Relaxed structures: P21/m HfSe3(101) on P-1 Nb2Se9(001)

3 cells of HfSe3(101) on 2 of Nb2Se9(001), with [010] along [110]; the film is strained by +4.7% and +2.2% in the plane and −2.3% along its normal. The learned potential PET-MAD placed the film on the substrate, for up to three pairs of terminations. DFT then relaxed up to 6 Å on each side of the interface, with the rest of the substrate held and the rest of the film rigid, and the same atoms of each slab alone.

The strained slab of P21/m HfSe3(101) alone (30 Hf and 90 Se atoms), relaxed in r2SCAN+rVV10:
120
Lattice="7.8754 8.3788 0 -8.5322 8.3788 0 0 0 38.4" pbc="T T F"
Se -4.541 8.128 6.879
Se -1.916 10.92 6.879
Se 0.711 13.712 6.879
Se -5.813 9.332 8.465
Se -3.188 12.124 8.465
Se -0.563 14.917 8.464
Hf -5.718 6.609 8.895
Hf -3.093 9.402 8.895
Hf -0.468 12.194 8.895
Se -3.231 6.901 9.833
Se -0.606 9.694 9.834
Se 2.019 12.487 9.834
Se 1.388 2.244 11.076
Se 4.013 5.037 11.076
Se 6.638 7.829 11.075
Se -6.346 7.2 11.451
Se -3.721 9.993 11.451
Se -1.095 12.786 11.451
Se -3.72 4.739 12.459
Hf -3.842 7.46 12.527
Se -1.095 7.532 12.459
Hf -1.216 10.253 12.527
Se 1.53 10.325 12.459
Hf 1.409 13.046 12.527
Se 0.332 3.238 12.933
Se 2.957 6.031 12.933
Se 5.583 8.824 12.933
Hf -8.07 8.867 12.978
Hf -5.444 11.66 12.978
Hf -2.819 14.453 12.978
Se -5.597 9.177 14.089
Se -2.972 11.97 14.089
Se -0.347 14.763 14.089
Se -4.715 5.592 14.419
Se -2.09 8.385 14.419
Se 0.535 11.178 14.419
Se -0.972 4.649 15.388
Se 1.653 7.442 15.388
Se 4.278 10.235 15.388
Se -0.095 1.053 15.714
Se 2.53 3.846 15.714
Se 5.155 6.639 15.714
Se -6.023 6.982 16.752
Hf -6.15 9.707 16.82
Se -3.398 9.775 16.752
Hf -3.525 12.5 16.82
Se -0.773 12.568 16.752
Hf -0.9 15.293 16.82
Hf -1.833 2.772 17.283
Hf 0.792 5.565 17.283
Hf 3.417 8.358 17.283
Se -1.968 5.483 17.351
Se 0.657 8.276 17.351
Se 3.282 11.069 17.351
Se 0.644 3.048 18.387
Se 3.269 5.841 18.387
Se 5.894 8.634 18.387
Se -7.006 7.841 18.717
Se -4.381 10.634 18.717
Se -1.756 13.427 18.717
Se -3.263 6.899 19.686
Se -0.638 9.692 19.686
Se 1.987 12.485 19.686
Se -2.386 3.303 20.012
Se 0.239 6.096 20.012
Se 2.864 8.889 20.012
Se 0.218 0.853 21.05
Hf 0.091 3.578 21.118
Se 2.843 3.646 21.05
Hf 2.716 6.371 21.118
Se 5.469 6.439 21.05
Hf 5.341 9.164 21.118
Hf -4.124 5.022 21.581
Se -4.26 7.733 21.649
Hf -1.499 7.815 21.581
Se -1.634 10.526 21.649
Hf 1.126 10.608 21.581
Se 0.991 13.319 21.649
Se -1.647 5.298 22.685
Se 0.978 8.091 22.685
Se 3.603 10.884 22.685
Se -0.765 1.712 23.015
Se 1.86 4.505 23.015
Se 4.485 7.298 23.015
Se -5.554 9.149 23.984
Se -2.929 11.941 23.984
Se -0.304 14.734 23.984
Se -4.677 5.553 24.311
Se -2.052 8.345 24.311
Se 0.573 11.138 24.311
Hf -2.202 5.862 25.424
Hf 0.423 8.655 25.424
Hf 3.048 11.448 25.424
Se -2.076 3.106 25.476
Se 0.549 5.899 25.476
Se 3.174 8.692 25.476
Hf -6.437 7.283 25.872
Se -6.563 10.013 25.92
Hf -3.812 10.076 25.872
Se -3.938 12.806 25.92
Hf -1.187 12.869 25.872
Se -1.313 15.599 25.92
Se -3.933 7.543 26.949
Se -1.308 10.336 26.949
Se 1.317 13.129 26.949
Se -3.122 4.104 27.327
Se -0.497 6.897 27.327
Se 2.128 9.69 27.327
Se -7.041 7.832 28.576
Se -4.416 10.625 28.576
Se -1.791 13.418 28.576
Hf -4.555 8.126 29.513
Hf -1.93 10.919 29.513
Hf 0.695 13.712 29.513
Se -4.456 5.399 29.934
Se -1.831 8.192 29.934
Se 0.794 10.985 29.934
Se -5.725 6.604 31.523
Se -3.1 9.397 31.523
Se -0.475 12.19 31.523
